Relaxed point defects in PSeSBrZn4 (I-4)

Each is one defect in a periodic cell, named by the atoms that it adds and removes. Nearby atoms may have rearranged, and its site needn't be the most stable one. Unless it was free, the lattice is the bulk crystal's, which may come from another functional.

One Br vacancy (Br5P6S6Se6Zn24, charge +1), relaxed in r2SCAN:
47
Lattice="2.8266 -8.4798 -5.5408 2.8266 8.4798 -5.5408 8.4798 -2.8266 5.5408" pbc="T T T"
S 5.636 -2.793 -8.309
Zn 4.299 -4.005 -6.823
Zn 6.998 -1.627 -6.821
Zn 4.345 1.666 -6.796
Se 5.643 -5.643 -5.563
P 8.466 -2.839 -5.56
P 2.832 -2.83 -5.54
Se 5.645 -0.004 -5.532
Se 11.293 0 -5.549
P 2.831 2.814 -5.535
Se 5.66 5.656 -5.53
Zn 7.478 1.145 -4.45
Zn 3.839 4.506 -4.443
Zn 3.991 -6.971 -4.296
Zn 7.312 -4.351 -4.304
Zn 12.921 -4.289 -4.276
Zn 4.014 -1.356 -4.266
Zn 9.682 -1.366 -4.283
Br 5.653 -8.474 -2.772
S 2.826 -5.649 -2.775
S 8.48 -5.639 -2.768
Br 5.655 -2.844 -2.775
Br 11.305 -2.826 -2.763
S 2.794 -0.023 -2.778
S 8.494 -0.033 -2.762
Br 11.304 2.812 -2.78
Zn 9.849 -10.076 -1.266
Zn 7.154 -6.811 -1.251
Zn 4.138 -4.486 -1.258
Zn 1.46 -1.203 -1.261
Zn 7.132 -1.224 -1.271
Zn 9.83 1.184 -1.279
Zn 9.807 -4.477 -1.235
Zn 3.962 1.005 -1.096
Zn 7.341 4.645 -1.107
P 11.299 -11.302 -0.001
P 5.647 -5.631 0.011
Se 8.478 -2.827 0.006
P 5.667 0.003 -0.022
Se 8.477 2.816 -0.013
Zn 10.134 -7.173 1.224
Zn 6.795 1.53 1.237
Zn 6.857 -4.162 1.269
Zn 4.477 -1.473 1.267
Zn 10.103 -1.484 1.264
Br 8.479 0.019 2.744
S 5.688 -2.792 2.761

One Br vacancy (Br5P6S6Se6Zn24, charge -1), relaxed in r2SCAN:
47
Lattice="2.8266 -8.4798 -5.5408 2.8266 8.4798 -5.5408 8.4798 -2.8266 5.5408" pbc="T T T"
S 5.672 -2.843 -8.315
Br 8.465 -0.001 -8.31
Zn 7 -1.639 -6.801
Zn 4.382 1.599 -6.803
Zn 4.393 -4.057 -6.736
Se 5.786 -5.736 -5.711
P 8.464 -2.859 -5.528
Se 5.674 -0.022 -5.532
Se 11.276 -0.006 -5.505
Se 5.64 5.648 -5.532
P 8.257 2.733 -5.316
Zn 4.093 -6.93 -4.41
Zn 3.975 -1.33 -4.367
Zn 3.93 4.348 -4.367
Zn 7.242 -4.386 -4.314
Zn 12.982 -4.301 -4.277
Zn 9.559 -1.278 -4.277
Zn 6.699 1.654 -3.757
S 2.875 -5.683 -2.799
Br 5.645 -2.909 -2.763
Br 11.285 -2.868 -2.776
S 2.938 0.013 -2.787
S 8.421 0.023 -2.751
Br 11.304 2.816 -2.761
S 8.363 -5.711 -2.71
Zn 4.904 1.383 -1.971
Zn 9.836 -10.077 -1.269
Zn 9.776 -4.561 -1.264
Zn 1.586 -1.105 -1.273
Zn 9.791 1.141 -1.274
Zn 4.174 -4.506 -1.227
Zn 7.229 -1.173 -1.159
Zn 7.285 4.587 -1.152
Zn 6.991 -6.825 -1.082
P 5.62 0.052 -0.11
P 11.306 -5.713 -0.026
Se 8.479 -2.907 0.032
P 11.312 -0.052 -0.035
P 0.018 0.011 -0.028
Se 8.483 2.822 0.031
Zn 6.736 -4.179 1.231
Zn 4.458 -1.419 1.193
Zn 6.745 1.496 1.241
Zn 10.132 -7.172 1.277
Zn 10.176 -1.575 1.251
Br 8.477 -0.018 2.738
S 5.642 -2.754 2.756

One S vacancy (Br6P6S5Se6Zn24, charge +2), relaxed in r2SCAN:
47
Lattice="2.8266 -8.4798 -5.5408 2.8266 8.4798 -5.5408 8.4798 -2.8266 5.5408" pbc="T T T"
S 5.652 -2.874 -8.312
Br 8.446 0.009 -8.313
Zn 4.292 -4.052 -6.83
Zn 6.962 -1.737 -6.797
Zn 3.998 1.231 -6.454
Se 5.721 -5.603 -5.562
Se 11.22 -0.039 -5.59
P 2.883 -2.803 -5.545
P 8.503 -2.833 -5.547
Se 5.691 -0.081 -5.495
P 8.503 2.787 -5.54
Se 5.586 5.729 -5.51
Zn 4.384 -7.295 -4.655
Zn 12.984 -4.399 -4.286
Zn 7.382 -4.327 -4.263
Zn 9.582 -1.308 -4.264
Zn 7.259 1.367 -4.259
Zn 4.044 4.278 -4.254
Zn 3.998 -1.345 -4.199
S 8.519 -5.647 -2.754
Br 5.663 -2.825 -2.755
Br 11.322 -2.827 -2.798
S 2.823 0.038 -2.767
S 8.44 0.013 -2.768
Br 5.676 2.836 -2.787
Br 11.311 2.809 -2.769
Zn 9.812 -10.096 -1.301
Zn 7.127 -6.822 -1.34
Zn 9.85 -4.435 -1.266
Zn 1.456 -1.138 -1.317
Zn 4.211 1.194 -1.285
Zn 9.759 1.159 -1.268
Zn 7.174 -1.159 -1.204
Zn 7.206 4.491 -1.238
Zn 4.467 -4.063 -0.905
Se 8.495 -2.83 0.008
P 5.651 0.008 0.014
P 11.282 0.042 -0.001
Se 8.493 2.82 -0.004
P 11.235 5.629 -0.018
Zn 9.723 -6.831 0.886
Zn 6.832 1.516 1.236
Zn 6.855 -4.161 1.257
Zn 4.478 -1.465 1.288
Zn 10.091 -1.461 1.273
S 5.664 -2.827 2.752
Br 8.468 -0.004 2.794

One S vacancy (Br6P6S5Se6Zn24, charge -2), relaxed in r2SCAN:
47
Lattice="2.8266 -8.4798 -5.5408 2.8266 8.4798 -5.5408 8.4798 -2.8266 5.5408" pbc="T T T"
P 5.663 0 -11.046
S 5.623 -2.826 -8.307
Br 8.455 0.013 -8.293
Zn 4.906 2.43 -7.059
Zn 4.313 -3.994 -6.764
Zn 6.957 -1.617 -6.766
P 2.954 2.818 -5.705
P 8.444 -2.864 -5.557
Se 11.249 -0.017 -5.578
Se 5.63 0.062 -5.618
Se 5.538 -5.703 -5.483
P 8.596 2.813 -5.424
Zn 3.938 4.38 -4.354
Zn 7.228 -4.357 -4.322
Zn 12.911 -4.309 -4.285
Zn 9.675 -1.406 -4.289
Zn 4.067 -1.327 -4.349
Zn 7.349 1.228 -4.34
Zn 3.345 -6.595 -4.247
S 8.452 -5.671 -2.782
Br 11.258 -2.903 -2.801
Br 5.652 -2.845 -2.767
S 8.49 -0.06 -2.755
S 2.851 0.011 -2.791
Br 5.641 2.809 -2.781
S 8.483 5.634 -2.762
Zn 7.094 -6.878 -1.288
Zn 9.801 -4.511 -1.255
Zn 7.103 -1.219 -1.269
Zn 7.103 4.444 -1.288
Zn 9.759 -10.18 -1.19
Zn 1.525 -1.155 -1.225
Zn 4.104 1.2 -1.203
Zn 9.819 1.158 -1.25
Zn 3.965 -4.762 -0.965
P 11.271 -5.678 0.046
Se 8.496 -2.821 -0.001
P 5.646 0.006 0.002
Se 8.465 2.81 -0.03
Se 2.849 -2.747 0.098
Zn 10.282 -1.523 1.099
Zn 10.406 -7.505 1.219
Zn 6.946 -4.184 1.349
Zn 4.465 -1.434 1.33
Zn 6.841 1.486 1.26
Br 8.499 -0.007 2.723
Br 8.585 -5.674 2.813

One Se vacancy (Br6P6S6Se5Zn24, charge +2), relaxed in r2SCAN:
47
Lattice="2.8266 -8.4798 -5.5408 2.8266 8.4798 -5.5408 8.4798 -2.8266 5.5408" pbc="T T T"
S 5.653 -2.849 -8.368
Br 8.427 -0.01 -8.318
Zn 7.339 -1.972 -7.175
Zn 3.996 1.958 -7.204
Zn 4.382 -4.051 -6.814
Se 5.665 -5.667 -5.545
P 8.492 -2.813 -5.474
P 2.847 2.759 -5.481
Zn 3.986 -6.974 -4.347
Zn 7.29 -4.357 -4.307
Zn 12.968 -4.317 -4.337
Zn 9.668 -1.246 -4.321
Zn 4.036 4.314 -4.343
Zn 3.693 -1.673 -3.931
Zn 7.622 1.677 -3.894
S 2.843 -5.595 -2.84
S 8.471 -5.633 -2.769
Br 5.637 -2.801 -2.777
Br 11.319 -2.803 -2.794
Br 11.302 2.803 -2.794
S 8.466 5.627 -2.765
S 2.82 0.008 -2.727
S 8.514 -0.012 -2.711
Br 5.674 2.806 -2.747
Zn 9.807 -10.115 -1.301
Zn 7.165 -6.832 -1.268
Zn 9.772 -4.449 -1.256
Zn 4.091 -4.457 -1.224
Zn 1.454 -1.188 -1.241
Zn 7.134 -1.155 -1.204
Zn 4.175 1.156 -1.209
Zn 9.842 1.178 -1.167
Zn 7.198 4.489 -1.174
P 5.634 -5.656 -0.063
P 11.342 -5.636 -0.111
Se 8.476 -8.463 -0.042
Se 2.814 -2.81 0.002
Se 8.454 -2.836 -0.009
Se 8.486 2.809 0.034
P 5.658 0.005 0.05
Zn 10.12 -7.111 1.15
Zn 6.805 -4.15 1.225
Zn 10.091 -1.572 1.251
Zn 4.495 -1.523 1.256
Zn 6.84 1.494 1.299
Br 8.517 -0.014 2.763
P 8.454 -2.807 5.513

One Se vacancy (Br6P6S6Se5Zn24, charge -2), relaxed in r2SCAN:
47
Lattice="2.8266 -8.4798 -5.5408 2.8266 8.4798 -5.5408 8.4798 -2.8266 5.5408" pbc="T T T"
S 5.703 -2.594 -8.162
S 5.575 2.65 -8.157
Zn 4.408 -3.883 -6.742
Zn 6.973 -1.159 -6.305
Zn 4.267 1.212 -6.241
P 8.422 -2.866 -5.586
Se 5.62 -5.666 -5.531
Se 11.293 -0.003 -5.512
P 8.469 2.799 -5.521
P 2.861 2.95 -5.469
P 2.854 -2.852 -5.438
Zn 3.878 -0.805 -4.96
Zn 7.401 0.803 -4.963
Zn 7.276 -4.324 -4.262
Zn 12.95 -4.324 -4.263
Zn 9.623 -1.417 -4.292
Zn 3.955 -6.977 -4.249
Zn 3.955 4.47 -4.146
Br 5.77 -8.444 -2.861
S 8.513 -5.678 -2.796
Br 5.687 -2.876 -2.782
Br 11.229 -2.904 -2.84
S 2.845 0.015 -2.8
S 8.481 -0.007 -2.825
Br 5.6 2.847 -2.811
Zn 7.158 -6.809 -1.277
Zn 4.138 -4.537 -1.266
Zn 7.179 -1.224 -1.332
Zn 1.543 -1.137 -1.275
Zn 9.809 1.119 -1.293
Zn 4.166 1.201 -1.297
Zn 7.079 4.43 -1.306
Zn 9.785 -10.124 -1.232
Zn 9.845 -4.556 -1.239
P 5.693 -0.008 -0.072
Se 2.827 -2.821 -0.009
Se 8.521 -2.838 0.004
Se 8.494 2.823 -0.041
Zn 6.833 -4.161 1.242
Zn 4.497 -1.485 1.193
Zn 6.856 1.485 1.201
Zn 10.201 -7.259 1.347
Zn 10.153 -1.421 1.283
Br 8.494 -5.652 2.758
S 5.641 -2.819 2.761
Br 8.452 0.022 2.788
P 8.479 -2.837 5.529

One Se vacancy (Br6P6S6Se5Zn24, charge -1, atomic moments summing to 0.6 μB), relaxed in r2SCAN:
47
Lattice="2.8266 -8.4798 -5.5408 2.8266 8.4798 -5.5408 8.4798 -2.8266 5.5408" pbc="T T T"
S 5.721 -2.638 -8.191
S 5.573 2.678 -8.184
Zn 4.404 -3.894 -6.751
Zn 6.908 -1.262 -6.444
Zn 4.39 1.302 -6.355
Se 5.649 5.633 -5.556
Se 5.64 -5.64 -5.524
P 2.89 -2.765 -5.471
P 8.443 -2.796 -5.537
P 8.424 2.712 -5.533
P 2.837 2.866 -5.491
Zn 3.983 -0.78 -4.86
Zn 7.322 0.761 -4.872
Zn 3.964 -6.963 -4.268
Zn 12.976 -4.321 -4.282
Zn 9.709 -1.372 -4.266
Zn 7.265 -4.272 -4.237
Zn 3.975 4.391 -4.18
Br 5.713 -8.464 -2.825
S 8.499 -5.656 -2.79
Br 5.645 -2.873 -2.766
Br 11.297 -2.861 -2.779
S 2.872 0.035 -2.829
S 8.443 -0.041 -2.824
Br 11.321 2.81 -2.771
Br 5.607 2.862 -2.793
S 8.457 5.644 -2.784
Zn 9.803 -10.144 -1.255
Zn 7.162 -6.829 -1.285
Zn 4.139 -4.544 -1.261
Zn 7.137 -1.254 -1.302
Zn 1.575 -1.149 -1.288
Zn 9.795 1.118 -1.305
Zn 4.172 1.226 -1.295
Zn 7.068 4.464 -1.295
Zn 9.818 -4.519 -1.239
P 5.67 0 -0.055
Se 8.524 -8.464 0.016
Se 8.457 -2.871 0.034
P 0.029 -0.011 -0.031
Se 8.494 2.834 -0.039
Zn 4.486 -1.498 1.196
Zn 6.842 1.502 1.205
Zn 10.216 -7.164 1.338
Zn 6.78 -4.246 1.268
Zn 10.075 -1.437 1.297
Br 8.457 0.04 2.789

One P vacancy (Br6P5S6Se6Zn24, charge +3), relaxed in r2SCAN:
47
Lattice="2.8266 -8.4798 -5.5408 2.8266 8.4798 -5.5408 8.4798 -2.8266 5.5408" pbc="T T T"
S 5.674 -2.834 -8.266
Br 8.469 -0.021 -8.318
S 5.628 2.851 -8.261
Zn 4.364 -4.002 -6.699
Zn 6.944 -1.609 -6.723
Zn 4.355 1.637 -6.714
Se 5.702 -5.689 -5.578
P 2.844 -2.801 -5.54
P 8.462 -2.81 -5.545
Se 5.674 0.03 -5.502
Se 11.315 0.011 -5.474
P 8.475 2.825 -5.521
Se 5.59 5.625 -5.452
Zn 7.32 -4.3 -4.269
Zn 4.051 -1.309 -4.315
Zn 9.603 -1.324 -4.29
Zn 7.319 1.34 -4.247
Zn 3.939 4.24 -4.228
Zn 4.522 -6.573 -3.772
Zn 12.441 -4.749 -3.816
S 8.489 -5.663 -2.782
Br 5.628 -2.848 -2.775
Br 11.366 -2.82 -2.798
S 2.824 0.034 -2.801
S 8.503 0.01 -2.769
Br 5.645 2.835 -2.768
S 8.461 5.628 -2.804
Zn 9.4 -9.608 -1.752
Zn 1.899 -1.692 -1.746
Zn 9.795 -4.505 -1.253
Zn 7.173 -1.202 -1.307
Zn 4.219 1.126 -1.289
Zn 7.088 4.511 -1.277
Zn 7.2 -6.769 -1.197
Zn 4.162 -4.442 -1.188
Zn 9.814 1.135 -1.243
Se 8.478 -2.849 -0.058
Se 8.454 2.835 -0.086
P 5.688 -0.039 -0.031
P 11.289 -0.026 0.002
Zn 10.204 -7.158 1.221
Zn 6.839 -4.11 1.17
Zn 10.096 -1.558 1.164
Zn 4.488 -1.52 1.17
Zn 6.777 1.531 1.182
Br 8.469 -5.628 2.771
Br 8.495 -0.03 2.775

One P vacancy (Br6P5S6Se6Zn24, charge -3), relaxed in r2SCAN:
47
Lattice="2.8266 -8.4798 -5.5408 2.8266 8.4798 -5.5408 8.4798 -2.8266 5.5408" pbc="T T T"
S 5.643 -2.643 -8.424
Zn 4.403 -3.871 -6.889
Zn 7.032 -1.661 -6.854
Zn 4.333 1.689 -6.829
Zn 12.662 -1.972 -5.971
Se 5.696 -5.528 -5.594
P 8.543 -2.803 -5.557
P 2.839 -2.822 -5.55
Se 5.64 -0.012 -5.55
Se 11.246 0.083 -5.495
P 2.83 2.836 -5.537
P 8.473 2.812 -5.547
Se 5.778 5.545 -5.48
Zn 3.657 -7.136 -5.158
Zn 7.367 -4.32 -4.335
Zn 3.922 -1.262 -4.272
Zn 9.671 -1.295 -4.255
Zn 7.261 1.34 -4.287
Zn 3.962 4.416 -4.312
S 2.858 -5.762 -2.858
Br 5.728 -8.535 -2.753
S 8.479 -5.652 -2.759
Br 5.65 -2.829 -2.78
S 8.409 -0.016 -2.757
Br 5.642 2.774 -2.765
Br 11.267 2.753 -2.803
Br 11.206 -2.76 -2.712
S 2.743 -0.028 -2.703
Zn 7.096 -6.864 -1.29
Zn 4.092 -4.607 -1.292
Zn 9.783 1.166 -1.269
Zn 9.824 -4.436 -1.25
Zn 7.092 -1.19 -1.223
Zn 4.063 1.158 -1.201
Zn 7.281 4.498 -1.213
Zn 1.467 -0.924 -0.519
Se 8.458 -2.821 0.027
P 5.583 -0.038 0.042
Se 8.429 2.74 0.007
Zn 10.517 4.288 0.386
Zn 10.148 -7.169 1.272
Zn 6.823 -4.199 1.3
Zn 10.141 -1.473 1.312
Zn 6.824 1.435 1.267
Zn 4.561 -1.62 1.354
Br 8.555 0.078 2.744
S 5.826 -2.822 2.874

One P vacancy (Br6P5S6Se6Zn24, charge -1), relaxed in r2SCAN:
47
Lattice="2.8266 -8.4798 -5.5408 2.8266 8.4798 -5.5408 8.4798 -2.8266 5.5408" pbc="T T T"
S 5.599 -2.574 -8.505
Br 8.589 -0.044 -8.224
Zn 4.319 -3.846 -6.942
Zn 4.356 1.649 -6.858
Zn 6.977 -1.644 -6.831
Zn 12.45 -2.279 -6.155
Se 5.674 -5.477 -5.637
P 8.497 -2.834 -5.589
P 2.824 -2.804 -5.534
Se 11.382 -0.078 -5.532
Se 5.617 -0.021 -5.542
Zn 4.14 -7.244 -4.614
Zn 12.846 -4.057 -4.588
Zn 3.919 4.453 -4.403
Zn 7.338 -4.312 -4.296
Zn 9.649 -1.324 -4.306
Zn 7.294 1.296 -4.324
Zn 3.926 -1.279 -4.24
S 2.925 -5.855 -2.938
S 8.474 -5.661 -2.753
Br 5.638 -2.836 -2.772
S 8.433 -0.032 -2.786
Br 5.639 2.83 -2.837
Br 11.295 2.776 -2.779
Br 11.188 -2.811 -2.696
S 2.792 0.071 -2.717
S 8.548 5.599 -2.709
Zn 4.154 -4.575 -1.358
Zn 9.827 1.169 -1.339
Zn 4.175 1.285 -1.256
Zn 7.14 4.386 -1.286
Zn 7.197 -6.885 -1.213
Zn 9.752 -4.463 -1.196
Zn 7.115 -1.162 -1.215
Zn 1.78 -0.578 -0.595
Se 2.827 -2.82 -0.076
P 11.332 0.004 -0.06
P 5.658 -5.677 -0.018
P 5.586 -0.005 0.031
Se 8.425 2.712 -0.029
Se 8.444 -2.803 0.052
Zn 10.186 -7.211 1.234
Zn 6.846 -4.228 1.303
Zn 4.512 -1.597 1.294
Zn 10.134 -1.432 1.27
Zn 6.844 1.417 1.308
Br 8.547 0.037 2.799

One P vacancy (Br6P5S6Se6Zn24, charge +2, atomic moments summing to 0.5 μB), loosely relaxed in r2SCAN:
47
Lattice="2.8266 -8.4798 -5.5408 2.8266 8.4798 -5.5408 8.4798 -2.8266 5.5408" pbc="T T T"
S 5.703 -2.864 -8.264
Br 8.507 -0.027 -8.302
S 5.644 2.792 -8.287
Zn 4.361 -4.036 -6.716
Zn 6.968 -1.623 -6.741
Zn 4.35 1.645 -6.716
Se 5.731 -5.683 -5.578
P 2.874 -2.753 -5.614
P 8.488 -2.789 -5.53
Se 5.72 0.051 -5.533
P 8.441 2.862 -5.539
Se 5.539 5.676 -5.483
Zn 4.06 -1.241 -4.367
Zn 7.322 -4.266 -4.252
Zn 9.628 -1.252 -4.32
Zn 3.992 4.252 -4.264
Zn 7.317 1.386 -4.226
Zn 4.555 -6.595 -3.785
Zn 12.385 -4.806 -3.707
S 8.46 -5.674 -2.777
Br 5.646 -2.852 -2.796
Br 11.351 -2.788 -2.799
S 2.826 0.013 -2.808
S 8.471 0.008 -2.766
S 8.453 5.659 -2.776
Br 5.65 2.831 -2.732
Br 11.017 2.91 -2.704
Zn 2.193 -2.139 -2.231
Zn 9.367 -9.579 -1.687
Zn 9.769 -4.485 -1.277
Zn 7.156 -1.22 -1.308
Zn 4.183 1.068 -1.284
Zn 9.803 1.142 -1.253
Zn 7.108 4.508 -1.251
Zn 4.071 -4.439 -1.164
Zn 7.193 -6.758 -1.147
Se 8.471 -2.846 -0.041
P 5.672 -0.066 -0.02
P 11.283 -0.019 0.005
Se 8.432 2.816 -0.027
Se 8.558 -8.371 0.144
Zn 6.821 -4.117 1.203
Zn 4.452 -1.563 1.156
Zn 10.134 -1.58 1.177
Zn 6.749 1.509 1.192
Zn 10.283 -6.932 1.406
Br 8.477 -0.05 2.786

One P vacancy (Br6P5S6Se6Zn24, charge -2, atomic moments summing to 0.5 μB), relaxed in r2SCAN:
47
Lattice="2.8266 -8.4798 -5.5408 2.8266 8.4798 -5.5408 8.4798 -2.8266 5.5408" pbc="T T T"
S 5.643 -2.609 -8.485
Br 8.57 -0.046 -8.264
Zn 4.352 -3.832 -6.939
Zn 7.019 -1.646 -6.856
Zn 4.332 1.658 -6.843
Zn 12.619 -2.094 -6.062
Se 5.661 -5.497 -5.646
P 8.512 -2.821 -5.569
P 2.837 2.819 -5.556
Se 5.628 -0.025 -5.546
Se 11.318 0.005 -5.507
P 8.483 2.803 -5.55
Zn 3.813 -7.168 -4.909
Zn 7.335 -4.325 -4.326
Zn 3.91 -1.266 -4.255
Zn 9.667 -1.329 -4.268
Zn 7.272 1.317 -4.305
Zn 3.972 4.394 -4.34
S 2.872 -5.8 -2.898
S 8.477 -5.655 -2.768
Br 5.643 -2.833 -2.784
S 8.418 -0.032 -2.774
Br 5.649 2.809 -2.793
Br 11.286 2.769 -2.768
Br 11.206 -2.785 -2.717
S 2.736 -0.005 -2.687
Zn 7.148 -6.879 -1.262
Zn 4.137 -4.596 -1.342
Zn 9.794 1.148 -1.288
Zn 9.782 -4.426 -1.239
Zn 7.093 -1.174 -1.22
Zn 4.096 1.205 -1.23
Zn 7.217 4.452 -1.238
Zn 1.564 -0.777 -0.526
P 11.299 -5.627 -0.012
Se 2.901 -2.892 -0.006
Se 8.442 -2.808 0.042
P 5.58 -0.014 0.04
Se 8.457 2.745 -0.01
Zn 10.42 4.338 0.618
Zn 10.151 -7.158 1.272
Zn 6.829 -4.21 1.31
Zn 4.538 -1.6 1.343
Zn 10.131 -1.463 1.31
Zn 6.848 1.437 1.275
Br 8.538 0.053 2.785
S 5.787 -2.841 2.873

One Zn vacancy (Br6P6S6Se6Zn23, charge -2), relaxed in r2SCAN:
47
Lattice="2.8266 -8.4798 -5.5408 2.8266 8.4798 -5.5408 8.4798 -2.8266 5.5408" pbc="T T T"
S 5.666 -2.797 -8.315
S 5.677 2.774 -8.314
Zn 7.039 -1.6 -6.837
Zn 4.342 1.741 -6.814
Zn 4.426 -4.018 -6.74
Se 5.634 0.004 -5.553
Se 5.588 -5.697 -5.48
P 8.487 -2.819 -5.545
P 2.951 -8.294 -5.361
Zn 7.283 -4.4 -4.426
Zn 13.065 -4.285 -4.418
Zn 3.982 -1.324 -4.299
Zn 9.689 -1.332 -4.296
Zn 7.304 1.31 -4.323
Zn 3.986 4.355 -4.303
Br 5.71 -8.532 -2.768
S 8.463 -5.659 -2.788
Br 5.65 -2.812 -2.785
S 2.821 -0.001 -2.758
S 8.474 -0.008 -2.775
Br 5.677 2.826 -2.791
Br 11.275 2.816 -2.783
Br 11.253 -2.814 -2.749
Zn 7.118 -6.9 -1.295
Zn 4.064 -4.533 -1.266
Zn 9.806 -4.491 -1.271
Zn 7.124 -1.201 -1.268
Zn 9.809 1.187 -1.266
Zn 7.163 4.491 -1.264
Zn 9.862 -10.249 -1.168
Zn 1.421 -1.08 -1.15
Zn 4.088 1.23 -1.181
Se 8.496 -8.483 -0.002
P 5.646 -5.663 -0.038
P 11.311 -5.671 -0.018
Se 2.816 -2.818 -0.001
Se 8.469 -2.837 0.002
P 5.639 -0.005 -0.016
P 11.282 -0.001 0.017
Se 8.479 2.832 0
Zn 6.814 -4.185 1.245
Zn 6.824 1.485 1.245
Zn 10.231 -7.237 1.273
Zn 4.443 -1.472 1.285
Zn 10.112 -1.498 1.282
Br 8.482 0.016 2.741
S 5.675 -2.827 2.762

One interstitial Br atom (Br7P6S6Se6Zn24, charge +1), relaxed in r2SCAN:
49
Lattice="2.8266 -8.4798 -5.5408 2.8266 8.4798 -5.5408 8.4798 -2.8266 5.5408" pbc="T T T"
S 5.533 -2.81 -8.293
Br 8.443 -0.018 -8.257
S 5.626 2.882 -8.252
Zn 6.953 -1.741 -6.838
Zn 4.295 -4.044 -6.736
Zn 4.3 1.774 -6.737
Se 5.46 -0.137 -5.668
P 8.453 -2.8 -5.502
P 14.085 -2.836 -5.495
Se 11.266 -0.044 -5.503
P 2.811 2.918 -5.501
Se 5.642 5.67 -5.509
Se 5.536 -5.681 -5.394
Zn 7.289 -4.365 -4.324
Zn 12.868 -4.321 -4.279
Zn 3.823 -1.36 -4.261
Br 7.33 2.755 -4.258
Zn 3.899 -6.992 -4.204
Zn 9.73 -1.442 -4.224
Zn 3.96 4.392 -4.227
Zn 7.049 0.368 -4.091
Br 5.669 -2.671 -2.874
S 8.447 -5.65 -2.757
Br 11.229 2.842 -2.782
Br 11.321 -2.841 -2.738
S 2.78 0.008 -2.715
S 8.602 -0.177 -2.628
Br 5.126 3.051 -2.35
Zn 4.178 -4.217 -1.459
Zn 7.176 -6.97 -1.296
Zn 9.801 -4.503 -1.262
Zn 9.816 -10.123 -1.246
Zn 1.469 -1.166 -1.188
Zn 9.795 1.28 -1.198
Zn 7.125 4.524 -1.229
Zn 7.154 -1.218 -1.114
Zn 4.027 1.145 -1.115
P 5.975 -5.225 -0.366
P 11.228 -5.716 0.013
Se 8.662 -2.734 0.007
P 5.62 -0.005 0.034
Se 8.395 2.843 0.002
Zn 10.051 -7.174 1.28
Zn 7.056 -3.937 1.259
Zn 4.476 -1.512 1.284
Zn 10.195 -1.39 1.348
Zn 6.79 1.504 1.265
S 5.674 -2.826 2.78
Br 8.446 0.004 2.791

One interstitial Br atom (Br7P6S6Se6Zn24, charge -1), loosely relaxed in r2SCAN:
49
Lattice="2.8266 -8.4798 -5.5408 2.8266 8.4798 -5.5408 8.4798 -2.8266 5.5408" pbc="T T T"
S 5.648 2.822 -8.294
S 6.097 -2.687 -8.12
Zn 4.274 1.746 -6.734
Zn 4.61 -3.772 -6.637
Zn 7.179 -1.397 -6.614
Se 5.621 -5.691 -5.52
P 2.908 -2.77 -5.458
Se 5.63 0.1 -5.478
P 14.032 -3.017 -5.393
P 8.517 -2.789 -5.438
Zn 3.905 -7.033 -4.314
Zn 7.248 -4.296 -4.279
Zn 7.341 1.358 -4.268
Zn 4.008 4.407 -4.277
Zn 4.028 -1.275 -4.194
Zn 9.781 -1.341 -4.232
Zn 12.934 -4.566 -4.142
Br 11.735 -6.533 -3.199
Br 5.542 2.792 -2.869
S 8.324 5.669 -2.878
Br 5.723 -8.394 -2.784
S 8.448 -5.615 -2.808
Br 5.659 -2.813 -2.754
S 8.511 -0.013 -2.804
Br 11.354 -2.777 -2.698
S 2.823 -0.001 -2.734
Zn 6.85 4.582 -1.511
Zn 7.193 -6.823 -1.264
Zn 9.877 -4.543 -1.292
Zn 1.424 -1.168 -1.254
Zn 7.219 -1.167 -1.251
Zn 4.155 1.18 -1.268
Zn 9.756 1.255 -1.293
Zn 4.169 -4.486 -1.248
Zn 9.629 -10.431 -1.126
Se 8.34 3.034 -0.517
Se 8.513 -2.889 -0.103
Se 2.84 -2.805 -0.058
Se 8.528 -8.489 -0.015
P 5.686 -5.65 -0.005
P 5.719 0.063 -0.048
P 11.228 0.1 0.039
Zn 6.821 1.771 0.98
Zn 10.192 -7.152 1.227
Zn 6.819 -4.09 1.215
Zn 10.109 -1.525 1.235
Zn 4.488 -1.413 1.156
Br 8.51 -5.639 2.698
Br 8.348 -0.95 2.85

One interstitial S atom (Br6P6S7Se6Zn24, charge -2), relaxed in r2SCAN:
49
Lattice="2.8266 -8.4798 -5.5408 2.8266 8.4798 -5.5408 8.4798 -2.8266 5.5408" pbc="T T T"
S 5.977 -2.748 -8.206
S 5.699 2.803 -8.236
Zn 4.292 -3.772 -6.88
Zn 7.123 -1.566 -6.664
Zn 4.334 1.711 -6.684
Se 5.519 -5.63 -5.59
P 8.546 -2.879 -5.481
Se 5.65 0.009 -5.46
P 2.806 2.907 -5.477
P 14.01 -2.978 -5.417
P 8.446 2.833 -5.437
P 2.873 -2.806 -5.315
Zn 3.912 -7.021 -4.318
Zn 12.786 -4.591 -4.31
Zn 7.189 -4.337 -4.336
Zn 9.766 -1.382 -4.278
Zn 4.028 4.412 -4.278
Zn 7.275 1.337 -4.192
Zn 4.021 -1.297 -4.118
S 11.331 -5.787 -3.038
Br 5.649 -8.453 -2.757
S 8.166 -5.663 -2.773
S 8.473 -0.097 -2.832
Br 5.534 2.802 -2.837
Br 5.673 -2.793 -2.699
Br 11.344 -2.469 -2.659
S 2.827 0.046 -2.686
Zn 7.03 4.551 -1.479
Zn 9.92 -4.752 -1.404
Zn 9.845 1.087 -1.393
Zn 9.774 -10.248 -1.21
Zn 7.047 -6.843 -1.206
Zn 4.187 -4.459 -1.215
Zn 7.212 -1.17 -1.18
Zn 1.44 -1.143 -1.221
Zn 4.14 1.238 -1.175
Se 8.443 2.85 -0.666
Se 8.559 -2.909 -0.11
Se 8.503 -8.46 -0.02
Se 2.869 -2.764 -0.023
P 5.747 0.13 0.012
Zn 6.879 -4.095 1.212
Zn 10.116 -1.534 1.233
Zn 4.524 -1.372 1.194
Zn 6.957 1.725 1.157
Zn 10.162 -7.198 1.321
Br 8.549 -5.638 2.724
S 5.62 -2.751 2.673
Br 8.469 -0.532 2.819
